Relaxed structures: GaAs0.5Sb0.5/In0.1875Al0.8125As0.6875Sb0.3125 on InP(001)

Each layer is strained to the substrate's lattice, and an alloy is one quasirandom cell.

A superlattice of the two layers (Al20As32Ga24In4Sb16), relaxed in r2SCAN:
96
Lattice="8.3226 0 0 0 8.3226 0 0 0 35.3117" pbc="T T T"
Ga 4.168 0.014 0.745
Ga 8.32 0.035 0.732
Ga 8.274 4.137 0.717
Ga 4.223 4.155 0.764
As 2.069 0.031 2.147
As 6.256 0.02 2.133
As 6.266 4.145 2.159
Sb 2.068 4.15 2.255
Ga 6.311 6.251 3.509
Ga 6.251 2.072 3.578
Ga 1.993 6.38 3.631
Ga 2.078 1.962 3.702
As 4.201 2.03 5.035
As 8.289 2.042 5.03
As 8.278 6.288 5.019
Sb 4.189 6.277 5.079
Ga 8.315 4.164 6.363
Ga 8.226 0.006 6.473
Ga 4.164 4.033 6.476
Ga 4.275 0.114 6.591
Sb 2.052 0.036 8.025
As 6.289 0.046 8.006
Sb 2.043 4.12 8.017
Sb 6.276 4.133 8.015
Ga 6.248 6.369 9.436
Ga 6.351 1.97 9.552
Ga 2.082 6.241 9.557
Ga 1.958 2.074 9.672
Sb 4.196 2.033 11.087
As 8.273 2.03 11.105
Sb 4.208 6.295 11.087
Sb 8.282 6.273 11.087
Ga 8.199 4.05 12.519
Ga 4.308 4.16 12.588
Ga 8.316 0.091 12.657
Ga 4.161 0.007 12.764
Sb 2.074 4.138 13.963
As 2.041 0.04 14.113
As 6.277 0.028 14.114
As 6.269 4.127 14.069
Ga 6.333 6.227 15.442
Ga 6.238 2.089 15.544
Ga 1.978 6.286 15.462
Ga 2.09 2.059 15.564
As 0.007 2.182 16.915
As -0.001 6.135 16.917
Sb 4.153 6.241 16.946
As 4.155 2.088 16.976
In 0.058 0.004 18.372
Al 4.076 0.101 18.435
Al 0.01 4.147 18.43
Al 4.153 4.068 18.475
As 2.086 4.137 19.869
As 6.238 4.128 19.859
As 2.155 0.021 19.957
Sb 6.164 0.028 20.005
Al 2.103 2.096 21.331
Al 2.116 6.225 21.273
Al 6.225 2.218 21.449
Al 6.214 6.102 21.359
As 0.022 6.144 22.629
As 0.038 2.177 22.714
As 4.146 6.226 22.742
As 4.126 2.089 22.83
Al 0.091 4.189 24.123
Al 4.063 4.2 24.154
Al 4.165 8.272 24.218
In 8.305 8.295 24.184
As 2.069 4.291 25.563
Sb 6.243 4.178 25.662
As 2.161 8.203 25.669
As 6.153 8.278 25.749
In 2.122 2.128 27.047
Al 2.018 6.199 27.131
Al 6.197 1.986 27.155
Al 6.309 6.303 27.261
As 0.044 6.139 28.646
Sb 8.273 2.17 28.732
Sb 4.117 6.222 28.765
Sb 4.203 2.097 28.868
Al 8.322 4.278 30.324
In 0.119 8.212 30.262
Al 4.02 8.291 30.382
Al 4.171 4.198 30.462
As 2.055 4.196 31.801
As 6.276 4.217 31.815
As 2.14 8.304 31.942
Sb 6.181 8.295 31.854
Al 2.082 2.122 33.231
Al 6.25 2.19 33.263
Al 2.091 6.213 33.289
Al 6.246 6.156 33.352
As 0.004 2.098 34.616
As 4.166 2.119 34.638
As 0.014 6.235 34.682
As 4.16 6.216 34.695
